Relaxed structures from a DFT study of a free-standing 0.87 nm diameter [100] nanowire of Ag (Fm-3m); 14 atoms per repeat

They can include metastable forms, forms that only their symmetry keeps from distorting, and reference structures, such as a clean host or a free molecule. Many lattices were held, and may come from another functional.

A wire (14 Ag atoms), relaxed in PBEsol:
14
Lattice="4.1051 0 0 0 19.1 0 0 -9.55 16.5411" pbc="T F F"
Ag 0 3.597 5.226
Ag 0 6.462 5.246
Ag 2.053 5.054 6.433
Ag 2.053 2.271 6.596
Ag 2.053 7.799 6.584
Ag 0 1.037 8.023
Ag 0 3.729 7.958
Ag 0 6.612 7.991
Ag 2.053 5.087 9.317
Ag 2.053 2.289 9.424
Ag 2.053 7.819 9.449
Ag 0 3.621 10.756
Ag 0 6.449 10.774
Ag 2.053 5.022 12.01

A wire (14 Ag atoms), relaxed in r2SCAN:
14
Lattice="4.1051 0 0 0 19.1 0 0 -9.55 16.5411" pbc="T F F"
Ag 0 3.584 5.151
Ag 0 6.483 5.178
Ag 2.053 5.06 6.398
Ag 2.053 2.213 6.555
Ag 2.053 7.867 6.563
Ag 0 0.968 8.026
Ag 0 3.711 7.951
Ag 0 6.647 7.985
Ag 2.053 5.094 9.334
Ag 2.053 2.229 9.457
Ag 2.053 7.894 9.463
Ag 0 3.589 10.817
Ag 0 6.49 10.833
Ag 2.053 5.02 12.078
